Relaxed structures from a DFT study of InMe3 adsorbed on bare TiN(111), ending in Ti

They can include metastable forms and reference structures, such as a clean host or a free molecule. Learned potentials proposed many of the starting structures, and made any amorphous part.

A slab (C3H9InN36O12Ti48, net moment 4.2 μB), relaxed in r2SCAN+rVV10 with the first 48 atoms held:
109
Lattice="10.3475 0 0 -5.1737 8.9612 0 0 0 29" pbc="T T F"
O 1.725 0 5
O 6.898 0 5
O -0.862 1.494 5
O 4.311 1.494 5
O 1.725 2.987 5
O 6.898 2.987 5
O -0.862 4.481 5
O 4.311 4.481 5
O -3.449 5.974 5
O 1.725 5.974 5
O -0.862 7.468 5
O 4.311 7.468 5
Ti 3.449 0 5.95
Ti 8.623 0 5.95
Ti 0.862 1.494 5.95
Ti 6.036 1.494 5.95
Ti -1.725 2.987 5.95
Ti 3.449 2.987 5.95
Ti 0.862 4.481 5.95
Ti 6.036 4.481 5.95
Ti -1.725 5.974 5.95
Ti 3.449 5.974 5.95
Ti -4.311 7.468 5.95
Ti 0.862 7.468 5.95
N 0 0 7.17
N 5.174 0 7.17
N 2.587 1.494 7.17
N 7.761 1.494 7.17
N 0 2.987 7.17
N 5.174 2.987 7.17
N -2.587 4.481 7.17
N 2.587 4.481 7.17
N 0 5.974 7.17
N 5.174 5.974 7.17
N -2.587 7.468 7.17
N 2.587 7.468 7.17
Ti 1.725 0 8.389
Ti 6.898 0 8.389
Ti -0.862 1.494 8.389
Ti 4.311 1.494 8.389
Ti 1.725 2.987 8.389
Ti 6.898 2.987 8.389
Ti -0.862 4.481 8.389
Ti 4.311 4.481 8.389
Ti -3.449 5.974 8.389
Ti 1.725 5.974 8.389
Ti -0.862 7.468 8.389
Ti 4.311 7.468 8.389
N 3.448 0.002 9.624
N 8.627 0.001 9.628
N 0.858 1.496 9.626
N 6.04 1.498 9.624
N -1.723 2.994 9.627
N 3.449 2.994 9.624
N 0.864 4.484 9.63
N 6.043 4.489 9.626
N -1.721 5.975 9.629
N 3.452 5.978 9.629
N -4.312 7.471 9.629
N 0.868 7.465 9.629
Ti 0.008 0.004 10.883
Ti 2.574 1.495 10.855
Ti 7.767 1.497 10.859
Ti 0.001 2.989 10.868
Ti 5.179 3 10.851
Ti 2.583 4.491 10.877
Ti 7.757 4.479 10.884
Ti 0.007 5.974 10.875
Ti 5.176 5.972 10.869
Ti -2.592 7.466 10.864
Ti 2.586 7.466 10.876
Ti 0.006 8.955 10.861
N 4.315 1.498 12.05
N 1.726 0.005 12.076
N -0.855 1.499 12.089
N 1.72 2.987 12.085
N 6.904 2.997 12.075
N -0.856 4.487 12.095
N 4.323 4.49 12.086
N -3.449 5.976 12.089
N 1.72 5.993 12.087
N -0.855 7.468 12.082
N 4.312 7.471 12.095
N 1.73 8.958 12.081
Ti 3.435 0.022 13.167
Ti 8.605 0.021 13.21
Ti 0.862 1.518 13.226
Ti 6.046 1.524 13.16
Ti -1.698 2.991 13.221
Ti 3.467 2.978 13.169
Ti 0.876 4.468 13.224
Ti 6.034 4.505 13.23
Ti -1.714 6.006 13.209
Ti 3.47 5.965 13.223
Ti 0.871 7.477 13.22
Ti 6.035 7.458 13.221
C -0.004 3.005 14.832
C 5.175 6 14.834
H 0.478 2.131 15.329
H -1.018 3.037 15.302
H 0.516 3.873 15.307
H 5.698 5.149 15.33
H 4.167 5.984 15.315
H 5.654 6.898 15.299
In 4.402 1.445 15.477
C 4.371 1.472 17.633
H 3.955 0.534 18.002
H 5.385 1.588 18.012
H 3.757 2.3 17.986

A slab (C3H9InN36O12Ti48, net moment 4.2 μB), relaxed in r2SCAN+rVV10 with the first 48 atoms held:
109
Lattice="10.3475 0 0 -5.1737 8.9612 0 0 0 29" pbc="T T F"
O 1.725 0 5
O 6.898 0 5
O -0.862 1.494 5
O 4.311 1.494 5
O 1.725 2.987 5
O 6.898 2.987 5
O -0.862 4.481 5
O 4.311 4.481 5
O -3.449 5.974 5
O 1.725 5.974 5
O -0.862 7.468 5
O 4.311 7.468 5
Ti 3.449 0 5.95
Ti 8.623 0 5.95
Ti 0.862 1.494 5.95
Ti 6.036 1.494 5.95
Ti -1.725 2.987 5.95
Ti 3.449 2.987 5.95
Ti 0.862 4.481 5.95
Ti 6.036 4.481 5.95
Ti -1.725 5.974 5.95
Ti 3.449 5.974 5.95
Ti -4.311 7.468 5.95
Ti 0.862 7.468 5.95
N 0 0 7.17
N 5.174 0 7.17
N 2.587 1.494 7.17
N 7.761 1.494 7.17
N 0 2.987 7.17
N 5.174 2.987 7.17
N -2.587 4.481 7.17
N 2.587 4.481 7.17
N 0 5.974 7.17
N 5.174 5.974 7.17
N -2.587 7.468 7.17
N 2.587 7.468 7.17
Ti 1.725 0 8.389
Ti 6.898 0 8.389
Ti -0.862 1.494 8.389
Ti 4.311 1.494 8.389
Ti 1.725 2.987 8.389
Ti 6.898 2.987 8.389
Ti -0.862 4.481 8.389
Ti 4.311 4.481 8.389
Ti -3.449 5.974 8.389
Ti 1.725 5.974 8.389
Ti -0.862 7.468 8.389
Ti 4.311 7.468 8.389
N 8.616 0.002 9.626
N 0.865 1.494 9.62
N 6.034 1.498 9.629
N 3.457 2.996 9.626
N 8.619 2.992 9.627
N 0.866 4.489 9.627
N 6.037 4.482 9.63
N -1.72 5.975 9.629
N 3.452 5.981 9.628
N -4.306 7.467 9.627
N 0.867 7.471 9.631
N -1.72 8.96 9.626
Ti 2.602 1.496 10.846
Ti 5.165 8.949 10.845
Ti 7.756 1.495 10.869
Ti -0.004 3.001 10.857
Ti 5.178 2.99 10.885
Ti 2.59 4.484 10.87
Ti 7.757 4.479 10.874
Ti 0.007 5.978 10.872
Ti 5.176 5.978 10.87
Ti -2.586 7.47 10.875
Ti 2.586 7.469 10.886
Ti -0.002 8.959 10.869
N 1.729 0.002 12.053
N 6.904 0.011 12.092
N 4.309 1.497 12.091
N 9.468 1.501 12.069
N 1.736 3.012 12.068
N 6.915 2.99 12.087
N -0.859 4.487 12.087
N 4.309 4.485 12.092
N -3.445 5.97 12.089
N 1.722 5.968 12.087
N -0.853 7.466 12.091
N 4.318 7.475 12.089
Ti 0.874 1.496 13.093
Ti 8.648 0.03 13.213
Ti 6.012 1.491 13.216
Ti -1.731 2.998 13.217
Ti 3.425 2.991 13.214
Ti 0.877 4.5 13.221
Ti 6.021 4.504 13.216
Ti -1.713 5.972 13.206
Ti 3.479 6.001 13.217
Ti -4.297 7.461 13.229
Ti 0.867 7.507 13.217
Ti -1.712 8.956 13.23
C 5.229 0.004 14.825
C 5.161 5.938 14.82
H 5.678 0.9 15.317
H 5.639 5.061 15.318
H 4.162 5.998 15.315
H 5.714 6.808 15.269
H 0.586 8.114 15.316
H -0.968 8.918 15.283
In 1.414 0.548 15.505
C 1.564 0.278 17.644
H -2.62 8.862 17.905
H -4.361 8.526 17.983
H 1.402 1.231 18.147

A slab (C3H9InN36O12Ti48, net moment 3.9 μB), relaxed in r2SCAN+rVV10 with the first 48 atoms held:
109
Lattice="10.3475 0 0 -5.1737 8.9612 0 0 0 29" pbc="T T F"
O 1.725 0 5
O 6.898 0 5
O -0.862 1.494 5
O 4.311 1.494 5
O 1.725 2.987 5
O 6.898 2.987 5
O -0.862 4.481 5
O 4.311 4.481 5
O -3.449 5.974 5
O 1.725 5.974 5
O -0.862 7.468 5
O 4.311 7.468 5
Ti 3.449 0 5.95
Ti 8.623 0 5.95
Ti 0.862 1.494 5.95
Ti 6.036 1.494 5.95
Ti -1.725 2.987 5.95
Ti 3.449 2.987 5.95
Ti 0.862 4.481 5.95
Ti 6.036 4.481 5.95
Ti -1.725 5.974 5.95
Ti 3.449 5.974 5.95
Ti -4.311 7.468 5.95
Ti 0.862 7.468 5.95
N 0 0 7.17
N 5.174 0 7.17
N 2.587 1.494 7.17
N 7.761 1.494 7.17
N 0 2.987 7.17
N 5.174 2.987 7.17
N -2.587 4.481 7.17
N 2.587 4.481 7.17
N 0 5.974 7.17
N 5.174 5.974 7.17
N -2.587 7.468 7.17
N 2.587 7.468 7.17
Ti 1.725 0 8.389
Ti 6.898 0 8.389
Ti -0.862 1.494 8.389
Ti 4.311 1.494 8.389
Ti 1.725 2.987 8.389
Ti 6.898 2.987 8.389
Ti -0.862 4.481 8.389
Ti 4.311 4.481 8.389
Ti -3.449 5.974 8.389
Ti 1.725 5.974 8.389
Ti -0.862 7.468 8.389
Ti 4.311 7.468 8.389
N 3.448 0 9.627
N 8.631 0 9.628
N 0.859 1.496 9.627
N 6.037 1.494 9.621
N -1.724 2.993 9.626
N 3.449 2.988 9.624
N 0.859 4.485 9.627
N 6.04 4.494 9.627
N -1.725 5.981 9.629
N 3.457 5.978 9.629
N -4.308 7.471 9.631
N 0.868 7.466 9.626
Ti 5.183 2.999 10.845
Ti 2.578 1.491 10.866
Ti 7.769 1.49 10.862
Ti 0.004 2.985 10.871
Ti -2.589 4.485 10.87
Ti 2.58 4.486 10.859
Ti -0.002 5.976 10.878
Ti 5.184 5.984 10.888
Ti -2.59 7.472 10.875
Ti 2.591 7.473 10.868
Ti -0.007 8.951 10.856
Ti 5.174 8.955 10.873
N 1.727 -0.001 12.104
N -0.854 1.508 12.087
N 4.316 1.503 12.051
N 1.713 3.004 12.079
N 6.901 3.004 12.077
N -0.853 4.476 12.084
N 4.32 4.489 12.078
N -3.444 5.971 12.098
N 1.73 5.981 12.086
N -0.857 7.474 12.091
N 4.305 7.47 12.104
N 1.727 8.951 12.068
Ti 6.045 1.483 13.135
Ti 3.438 2.981 13.144
Ti 3.469 0.008 13.237
Ti 8.66 0.025 13.206
Ti 0.862 1.492 13.214
Ti -1.747 3.024 13.207
Ti 0.862 4.493 13.214
Ti 6.023 4.476 13.228
Ti -1.734 6.015 13.202
Ti 3.46 5.955 13.216
Ti 0.897 7.484 13.207
Ti -4.285 7.494 13.257
C 10.247 0.117 14.846
C -2.454 7.407 14.848
H 9.215 0.3 15.247
H -1.775 6.594 15.226
H 0.484 0.957 15.301
H -1.96 8.332 15.26
H 5.384 8.194 15.424
In 4.627 2.005 15.489
H -3.33 7.283 15.496
C 4.589 1.934 17.644
H 4.625 0.899 17.983
H 3.675 2.401 18.011
H 5.45 2.47 18.042

A slab (C3H9InN36O12Ti48, net moment 4.9 μB), relaxed in r2SCAN+rVV10 with the first 48 atoms held:
109
Lattice="10.3475 0 0 -5.1737 8.9612 0 0 0 29" pbc="T T F"
O 1.725 0 5
O 6.898 0 5
O -0.862 1.494 5
O 4.311 1.494 5
O 1.725 2.987 5
O 6.898 2.987 5
O -0.862 4.481 5
O 4.311 4.481 5
O -3.449 5.974 5
O 1.725 5.974 5
O -0.862 7.468 5
O 4.311 7.468 5
Ti 3.449 0 5.95
Ti 8.623 0 5.95
Ti 0.862 1.494 5.95
Ti 6.036 1.494 5.95
Ti -1.725 2.987 5.95
Ti 3.449 2.987 5.95
Ti 0.862 4.481 5.95
Ti 6.036 4.481 5.95
Ti -1.725 5.974 5.95
Ti 3.449 5.974 5.95
Ti -4.311 7.468 5.95
Ti 0.862 7.468 5.95
N 0 0 7.17
N 5.174 0 7.17
N 2.587 1.494 7.17
N 7.761 1.494 7.17
N 0 2.987 7.17
N 5.174 2.987 7.17
N -2.587 4.481 7.17
N 2.587 4.481 7.17
N 0 5.974 7.17
N 5.174 5.974 7.17
N -2.587 7.468 7.17
N 2.587 7.468 7.17
Ti 1.725 0 8.389
Ti 6.898 0 8.389
Ti -0.862 1.494 8.389
Ti 4.311 1.494 8.389
Ti 1.725 2.987 8.389
Ti 6.898 2.987 8.389
Ti -0.862 4.481 8.389
Ti 4.311 4.481 8.389
Ti -3.449 5.974 8.389
Ti 1.725 5.974 8.389
Ti -0.862 7.468 8.389
Ti 4.311 7.468 8.389
N 8.629 0.005 9.633
N 0.868 1.497 9.629
N 6.044 1.492 9.631
N -1.723 2.989 9.631
N 3.449 2.994 9.625
N 0.859 4.489 9.629
N 6.035 4.481 9.628
N -1.728 5.976 9.634
N 3.449 5.982 9.629
N -4.308 7.471 9.632
N 0.863 7.474 9.632
N -1.722 8.957 9.631
Ti 0.012 0.012 10.864
Ti 5.17 0.009 10.875
Ti 2.595 1.484 10.854
Ti 7.769 1.494 10.886
Ti 0.008 2.982 10.859
Ti 5.179 2.976 10.852
Ti 2.575 4.503 10.87
Ti 7.746 4.476 10.863
Ti 0 5.986 10.861
Ti 5.175 5.965 10.858
Ti -2.589 7.463 10.887
Ti 2.579 7.474 10.86
N -0.867 4.486 12.026
N 4.317 7.479 12.026
N 6.905 0.004 12.101
N -0.847 1.5 12.101
N 4.328 1.472 12.094
N 1.712 3.005 12.073
N 6.91 2.996 12.095
N 4.312 4.507 12.073
N 1.724 5.985 12.096
N 6.893 5.968 12.102
N -0.861 7.469 12.101
N -3.455 8.96 12.095
Ti 3.457 2.996 13.11
Ti 0.893 1.518 13.209
Ti 6.059 1.512 13.221
Ti -1.687 3.034 13.239
Ti 0.826 4.504 13.249
Ti 6.016 4.474 13.21
Ti -1.713 5.933 13.239
Ti 0.872 7.472 13.205
Ti 5.992 7.468 13.239
Ti 3.498 8.943 13.241
Ti -1.733 8.958 13.221
Ti 3.465 6.026 13.251
C -0.934 4.497 14.885
C 4.349 7.545 14.883
H 0.094 4.518 15.33
H 3.81 6.661 15.316
H -1.405 3.608 15.367
H -1.442 5.361 15.373
H 5.349 7.504 15.374
H 3.85 8.412 15.374
In 2.861 4.02 15.5
C 2.692 4.288 17.637
H 1.647 4.218 17.941
H 3.079 5.266 17.923
H 3.263 3.515 18.151

A slab (C3H9InN36O12Ti48, net moment 4 μB), relaxed in r2SCAN+rVV10 with the first 48 atoms held:
109
Lattice="10.3475 0 0 -5.1737 8.9612 0 0 0 29" pbc="T T F"
O 1.725 0 5
O 6.898 0 5
O -0.862 1.494 5
O 4.311 1.494 5
O 1.725 2.987 5
O 6.898 2.987 5
O -0.862 4.481 5
O 4.311 4.481 5
O -3.449 5.974 5
O 1.725 5.974 5
O -0.862 7.468 5
O 4.311 7.468 5
Ti 3.449 0 5.95
Ti 8.623 0 5.95
Ti 0.862 1.494 5.95
Ti 6.036 1.494 5.95
Ti -1.725 2.987 5.95
Ti 3.449 2.987 5.95
Ti 0.862 4.481 5.95
Ti 6.036 4.481 5.95
Ti -1.725 5.974 5.95
Ti 3.449 5.974 5.95
Ti -4.311 7.468 5.95
Ti 0.862 7.468 5.95
N 0 0 7.17
N 5.174 0 7.17
N 2.587 1.494 7.17
N 7.761 1.494 7.17
N 0 2.987 7.17
N 5.174 2.987 7.17
N -2.587 4.481 7.17
N 2.587 4.481 7.17
N 0 5.974 7.17
N 5.174 5.974 7.17
N -2.587 7.468 7.17
N 2.587 7.468 7.17
Ti 1.725 0 8.389
Ti 6.898 0 8.389
Ti -0.862 1.494 8.389
Ti 4.311 1.494 8.389
Ti 1.725 2.987 8.389
Ti 6.898 2.987 8.389
Ti -0.862 4.481 8.389
Ti 4.311 4.481 8.389
Ti -3.449 5.974 8.389
Ti 1.725 5.974 8.389
Ti -0.862 7.468 8.389
Ti 4.311 7.468 8.389
N 3.451 0.006 9.631
N 8.625 0.004 9.628
N 0.871 1.495 9.628
N 6.038 1.494 9.631
N -1.723 2.985 9.626
N 3.455 2.991 9.629
N 0.867 4.487 9.626
N 6.035 4.481 9.625
N -1.727 5.978 9.627
N 3.45 5.979 9.627
N -4.313 7.47 9.628
N 0.862 7.477 9.629
Ti 0.01 0.016 10.868
Ti 5.174 0.003 10.88
Ti 2.592 1.504 10.88
Ti 7.76 1.485 10.881
Ti 0.006 2.982 10.85
Ti 5.175 2.984 10.867
Ti 2.595 4.484 10.87
Ti 7.751 4.476 10.86
Ti 0.001 5.983 10.86
Ti 5.186 5.961 10.867
Ti -2.597 7.473 10.867
Ti 2.569 7.47 10.862
N 4.314 7.474 12.02
N 1.713 0.006 12.097
N -0.852 1.483 12.089
N 4.314 1.497 12.111
N 1.728 2.988 12.084
N 6.902 2.989 12.085
N -0.86 4.485 12.058
N 4.322 4.498 12.091
N 1.735 5.995 12.089
N 6.887 5.987 12.086
N -0.86 7.479 12.085
N 1.734 8.949 12.101
Ti 0.873 1.525 13.214
Ti 6.046 1.523 13.219
Ti -1.688 2.991 13.182
Ti 3.49 3.028 13.221
Ti 0.878 4.493 13.166
Ti 6.045 4.458 13.213
Ti -1.741 5.975 13.166
Ti 3.466 6.038 13.232
Ti 0.854 7.476 13.216
Ti 5.992 7.466 13.242
Ti -1.749 8.945 13.213
Ti 3.475 8.936 13.237
C 5.173 3.002 14.836
C 4.305 7.47 14.884
H 5.683 2.128 15.31
H 4.164 3.002 15.316
H 5.685 3.867 15.323
H 3.779 6.603 15.353
H 5.314 7.452 15.361
H 3.805 8.35 15.356
In -0.784 4.601 15.48
C -0.838 4.57 17.635
H -1.394 3.697 17.977
H 0.178 4.523 18.027
H -1.324 5.474 18.002

A slab (C3H9InN36O12Ti48, net moment 4.4 μB), relaxed in r2SCAN+rVV10 with the first 48 atoms held:
109
Lattice="10.3475 0 0 -5.1737 8.9612 0 0 0 29" pbc="T T F"
O 1.725 0 5
O 6.898 0 5
O -0.862 1.494 5
O 4.311 1.494 5
O 1.725 2.987 5
O 6.898 2.987 5
O -0.862 4.481 5
O 4.311 4.481 5
O -3.449 5.974 5
O 1.725 5.974 5
O -0.862 7.468 5
O 4.311 7.468 5
Ti 3.449 0 5.95
Ti 8.623 0 5.95
Ti 0.862 1.494 5.95
Ti 6.036 1.494 5.95
Ti -1.725 2.987 5.95
Ti 3.449 2.987 5.95
Ti 0.862 4.481 5.95
Ti 6.036 4.481 5.95
Ti -1.725 5.974 5.95
Ti 3.449 5.974 5.95
Ti -4.311 7.468 5.95
Ti 0.862 7.468 5.95
N 0 0 7.17
N 5.174 0 7.17
N 2.587 1.494 7.17
N 7.761 1.494 7.17
N 0 2.987 7.17
N 5.174 2.987 7.17
N -2.587 4.481 7.17
N 2.587 4.481 7.17
N 0 5.974 7.17
N 5.174 5.974 7.17
N -2.587 7.468 7.17
N 2.587 7.468 7.17
Ti 1.725 0 8.389
Ti 6.898 0 8.389
Ti -0.862 1.494 8.389
Ti 4.311 1.494 8.389
Ti 1.725 2.987 8.389
Ti 6.898 2.987 8.389
Ti -0.862 4.481 8.389
Ti 4.311 4.481 8.389
Ti -3.449 5.974 8.389
Ti 1.725 5.974 8.389
Ti -0.862 7.468 8.389
Ti 4.311 7.468 8.389
N 3.453 0.007 9.627
N 8.629 0.004 9.631
N 0.868 1.491 9.629
N 6.043 1.503 9.631
N -1.72 2.987 9.631
N 3.454 2.99 9.628
N 0.862 4.48 9.627
N 6.036 4.485 9.632
N -1.729 5.978 9.628
N 3.445 5.977 9.629
N -4.313 7.47 9.63
N 0.861 7.473 9.625
Ti 0.004 0.001 10.883
Ti 5.177 0.013 10.861
Ti 2.588 1.497 10.865
Ti 7.764 1.49 10.874
Ti 0.011 2.972 10.868
Ti 5.175 2.997 10.884
Ti -2.58 4.473 10.865
Ti 2.589 4.472 10.867
Ti -0.019 5.973 10.858
Ti 5.154 5.973 10.861
Ti -2.578 7.483 10.862
Ti 2.587 7.476 10.862
N 6.894 5.977 12.021
N 6.915 0.025 12.086
N 4.317 1.505 12.092
N 9.48 1.492 12.097
N 1.735 2.975 12.091
N 6.911 3.001 12.101
N -0.872 4.49 12.08
N 4.318 4.503 12.098
N 1.721 5.98 12.065
N -0.869 7.462 12.073
N 4.314 7.46 12.096
N -3.44 8.957 12.098
Ti 0.853 7.498 13.146
Ti 3.465 0.024 13.214
Ti 0.908 1.484 13.221
Ti 6.066 1.517 13.22
Ti -1.688 3.002 13.213
Ti 3.45 2.983 13.215
Ti 0.852 4.495 13.161
Ti 6.048 4.537 13.239
Ti 3.414 5.977 13.22
Ti 6.057 7.414 13.23
Ti 3.473 8.958 13.223
Ti -1.764 6 13.256
C 2.606 1.488 14.834
C 6.83 5.984 14.885
H 3.128 0.618 15.303
H 1.612 1.487 15.338
H 3.127 2.362 15.297
H -2.48 5.965 15.316
H 6.34 5.105 15.364
H 6.353 6.855 15.388
In 0.354 6.068 15.479
C 0.22 6.014 17.631
H -0.801 5.779 17.934
H 0.891 5.25 18.022
H 0.502 6.983 18.041

A slab (C3H9InN36O12Ti48, net moment 1.8 μB), relaxed in rev-vdW-DF2 with the first 48 atoms held:
109
Lattice="10.362 0 0 -5.181 8.9737 0 0 0 29.0406" pbc="T T F"
O 1.727 0 5.007
O 6.908 0 5.007
O -0.863 1.496 5.007
O 4.317 1.496 5.007
O 1.727 2.991 5.007
O 6.908 2.991 5.007
O -0.863 4.487 5.007
O 4.317 4.487 5.007
O -3.454 5.982 5.007
O 1.727 5.982 5.007
O -0.863 7.479 5.007
O 4.317 7.479 5.007
Ti 3.454 0 5.958
Ti 8.635 0 5.958
Ti 0.863 1.496 5.958
Ti 6.045 1.496 5.958
Ti -1.727 2.991 5.958
Ti 3.454 2.991 5.958
Ti 0.863 4.487 5.958
Ti 6.045 4.487 5.958
Ti -1.727 5.982 5.958
Ti 3.454 5.982 5.958
Ti -4.317 7.479 5.958
Ti 0.863 7.479 5.958
N 0 0 7.18
N 5.181 0 7.18
N 2.591 1.496 7.18
N 7.772 1.496 7.18
N 0 2.991 7.18
N 5.181 2.991 7.18
N -2.591 4.487 7.18
N 2.591 4.487 7.18
N 0 5.982 7.18
N 5.181 5.982 7.18
N -2.591 7.479 7.18
N 2.591 7.479 7.18
Ti 1.727 0 8.401
Ti 6.908 0 8.401
Ti -0.863 1.496 8.401
Ti 4.317 1.496 8.401
Ti 1.727 2.991 8.401
Ti 6.908 2.991 8.401
Ti -0.863 4.487 8.401
Ti 4.317 4.487 8.401
Ti -3.454 5.982 8.401
Ti 1.727 5.982 8.401
Ti -0.863 7.479 8.401
Ti 4.317 7.479 8.401
N 3.454 0.002 9.637
N 8.639 0.001 9.639
N 0.858 1.498 9.637
N 6.047 1.499 9.637
N -1.727 2.997 9.639
N 3.454 2.997 9.637
N 0.864 4.489 9.64
N 6.05 4.495 9.638
N -1.724 5.982 9.64
N 3.457 5.986 9.64
N -4.317 7.482 9.64
N 0.869 7.476 9.639
Ti 0.007 0.004 10.894
Ti 2.577 1.498 10.871
Ti 7.775 1.497 10.872
Ti -0.002 2.991 10.878
Ti 5.186 3.005 10.868
Ti 2.587 4.496 10.886
Ti 7.768 4.486 10.896
Ti 0.006 5.982 10.885
Ti 5.185 5.982 10.88
Ti -2.592 7.478 10.874
Ti 2.59 7.476 10.886
Ti 0.007 8.966 10.877
N 1.728 0.005 12.102
N -0.861 1.495 12.111
N 4.321 1.499 12.071
N 1.723 2.993 12.106
N 6.911 3 12.102
N -0.861 4.496 12.116
N 4.325 4.496 12.108
N -3.448 5.985 12.11
N 1.722 5.999 12.114
N -0.856 7.475 12.111
N 4.316 7.484 12.115
N 1.733 8.969 12.11
Ti 3.443 0.018 13.185
Ti 8.618 0.016 13.218
Ti 0.858 1.527 13.235
Ti 6.053 1.522 13.18
Ti -1.695 2.995 13.225
Ti 3.474 2.977 13.187
Ti 0.868 4.467 13.226
Ti 6.035 4.517 13.24
Ti -1.718 6.011 13.217
Ti 3.482 5.977 13.226
Ti 0.871 7.484 13.226
Ti 6.037 7.462 13.224
C -0.013 3.009 14.843
C 5.182 6.016 14.844
H 0.479 2.125 15.335
H -1.035 3.035 15.317
H 0.508 3.889 15.316
H 5.707 5.15 15.336
H 4.163 6.005 15.323
H 5.672 6.917 15.313
In 4.376 1.471 15.506
C 4.369 1.469 17.681
H 3.811 0.595 18.041
H 5.402 1.42 18.047
H 3.891 2.386 18.05

A slab (C3H9InN36O12Ti48, net moment 1.7 μB), relaxed in vdW-DF2 with the first 48 atoms held:
109
Lattice="10.6041 0 0 -5.3021 9.1834 0 0 0 29.7192" pbc="T T F"
O 1.768 0 5.124
O 7.069 0 5.124
O -0.883 1.531 5.124
O 4.418 1.531 5.124
O 1.768 3.061 5.124
O 7.069 3.061 5.124
O -0.883 4.592 5.124
O 4.418 4.592 5.124
O -3.535 6.122 5.124
O 1.768 6.122 5.124
O -0.883 7.653 5.124
O 4.418 7.653 5.124
Ti 3.534 0 6.098
Ti 8.837 0 6.098
Ti 0.883 1.531 6.098
Ti 6.186 1.531 6.098
Ti -1.768 3.061 6.098
Ti 3.534 3.061 6.098
Ti 0.883 4.592 6.098
Ti 6.186 4.592 6.098
Ti -1.768 6.122 6.098
Ti 3.534 6.122 6.098
Ti -4.418 7.653 6.098
Ti 0.883 7.653 6.098
N 0 0 7.348
N 5.302 0 7.348
N 2.651 1.531 7.348
N 7.953 1.531 7.348
N 0 3.061 7.348
N 5.302 3.061 7.348
N -2.651 4.592 7.348
N 2.651 4.592 7.348
N 0 6.122 7.348
N 5.302 6.122 7.348
N -2.651 7.653 7.348
N 2.651 7.653 7.348
Ti 1.768 0 8.597
Ti 7.069 0 8.597
Ti -0.883 1.531 8.597
Ti 4.418 1.531 8.597
Ti 1.768 3.061 8.597
Ti 7.069 3.061 8.597
Ti -0.883 4.592 8.597
Ti 4.418 4.592 8.597
Ti -3.535 6.122 8.597
Ti 1.768 6.122 8.597
Ti -0.883 7.653 8.597
Ti 4.418 7.653 8.597
N 3.534 0.002 9.859
N 8.84 0.001 9.861
N 0.879 1.533 9.861
N 6.188 1.534 9.859
N -1.766 3.067 9.861
N 3.535 3.066 9.86
N 0.884 4.593 9.863
N 6.19 4.599 9.861
N -1.766 6.122 9.862
N 3.537 6.124 9.862
N -4.42 7.655 9.862
N 0.888 7.651 9.861
Ti 0.007 0.003 11.146
Ti 2.636 1.532 11.122
Ti 7.956 1.533 11.12
Ti -0.002 3.061 11.133
Ti 5.308 3.075 11.12
Ti 2.648 4.599 11.138
Ti 7.949 4.589 11.149
Ti 0.006 6.12 11.133
Ti 5.304 6.121 11.135
Ti 2.651 7.649 11.135
Ti -2.655 7.653 11.122
Ti 0.005 9.177 11.129
N 1.768 0.004 12.379
N -0.882 1.531 12.396
N 4.422 1.531 12.355
N 1.76 3.061 12.396
N 7.071 3.068 12.38
N -0.88 4.598 12.402
N 4.427 4.602 12.397
N -3.531 6.125 12.394
N 1.762 6.137 12.387
N -0.875 7.65 12.389
N 4.417 7.656 12.401
N 1.77 9.177 12.389
Ti 3.517 0.01 13.495
Ti 8.812 0.015 13.516
Ti 0.877 1.548 13.546
Ti 6.202 1.558 13.493
Ti 3.555 3.044 13.491
Ti -1.749 3.066 13.536
Ti 0.896 4.582 13.537
Ti 6.187 4.616 13.55
Ti 3.548 6.115 13.538
Ti -1.755 6.156 13.516
Ti 0.895 7.65 13.529
Ti 6.183 7.647 13.535
C -0.015 3.077 15.207
C 5.304 6.154 15.208
H 0.468 2.2 15.69
H -1.027 3.108 15.669
H 0.504 3.948 15.667
H 5.826 5.3 15.691
H 4.294 6.14 15.674
H 5.785 7.048 15.664
In 4.462 1.504 15.863
C 4.441 1.494 18.096
H 3.931 0.595 18.44
H 5.467 1.5 18.462
H 3.915 2.379 18.454
